Relaxed point defects in CuRhO2 (P63/mmc)

Each is one defect in a periodic cell, named by the atoms that it adds and removes. Nearby atoms may have rearranged, and its site needn't be the most stable one. Unless it was free, the lattice is the bulk crystal's, which may come from another functional.

One interstitial H atom (Cu24HO48Rh24, charge +1), relaxed in r2SCAN:
97
Lattice="9.2549 5.3433 0 0 10.6866 0 0 0 11.3515" pbc="T T T"
Rh 1.515 2.659 0.017
Rh 4.603 2.659 0.004
Rh 3.06 5.333 0.003
O 4.603 4.44 1.018
O 1.517 4.455 1.035
O 3.083 7.124 0.976
O 6.131 7.109 1.008
O 1.534 9.777 0.997
O 4.62 9.787 0.978
O 7.692 9.799 1
O 3.071 12.448 1.035
O 6.167 12.472 0.977
O 9.243 12.473 0.977
O 7.677 15.113 1.007
O 8.923 6.938 1.279
H 8.186 6.518 1.796
Cu 4.662 4.471 2.847
Cu 3.125 7.144 2.804
Cu 6.075 7.13 2.842
Cu 1.583 9.795 2.822
Cu 4.609 9.775 2.805
Cu 7.742 9.824 2.825
Cu 6.201 12.509 2.804
Cu 9.233 12.486 2.805
Cu 7.662 15.051 2.84
Cu 3.065 1.815 2.871
Cu 1.556 4.425 2.871
Cu 0.464 2.065 2.956
O 0.027 7.133 4.634
O 3.12 7.135 4.634
O 1.577 9.823 4.648
O 4.644 9.817 4.633
O 6.196 12.495 4.634
O 0.088 1.835 4.746
O 3.105 1.816 4.7
O 1.584 4.455 4.7
O 4.676 4.481 4.672
O 7.751 4.478 4.658
O 6.214 7.145 4.66
O 7.754 9.811 4.65
Rh 1.575 8.031 5.644
Rh 6.199 10.708 5.641
Rh 4.67 2.698 5.676
Rh 0.031 5.363 5.671
Rh 3.131 5.369 5.676
Rh 6.217 5.37 5.678
Rh 4.658 8.036 5.651
Rh 7.754 8.043 5.685
Rh 0.044 10.71 5.681
Rh 3.116 10.705 5.671
Rh 7.745 13.375 5.653
Rh 1.592 2.701 5.756
O 0.019 3.603 6.725
O 3.163 3.608 6.725
O 1.577 6.26 6.666
O 4.668 6.267 6.672
O 7.758 6.258 6.702
O 0.034 8.914 6.655
O 3.112 8.917 6.655
O 6.191 8.934 6.655
O 1.583 11.575 6.724
O 4.667 11.594 6.666
O 7.732 11.593 6.655
O 6.216 14.268 6.671
Cu 1.572 6.248 8.489
Cu 4.619 6.246 8.492
Cu 7.745 6.233 8.53
Cu 0.038 8.931 8.477
Cu 3.095 8.912 8.479
Cu 6.199 8.939 8.477
Cu 9.228 8.924 8.549
Cu 1.531 11.544 8.549
Cu 4.661 11.588 8.49
Cu 7.709 11.559 8.479
Cu 6.166 14.239 8.492
Cu 3.096 3.564 8.55
O 6.136 3.551 10.323
O 1.531 6.221 10.323
O 4.599 6.216 10.323
O 0.008 8.916 10.306
O 3.076 8.909 10.311
O 6.179 8.914 10.308
O 4.61 11.577 10.324
O 7.707 11.568 10.312
O 1.507 0.887 10.376
O 3.025 3.53 10.379
O 7.685 6.219 10.357
O 9.232 8.884 10.375
Rh 6.131 5.323 11.341
Rh 1.536 8.007 11.322
Rh 4.614 8.013 11.314
Rh 7.665 8.016 11.347
Rh 3.072 10.678 11.344
Rh 6.158 10.689 11.327
Rh 9.238 10.683 11.346
Rh 7.701 13.351 11.312
Rh 9.229 15.991 11.349
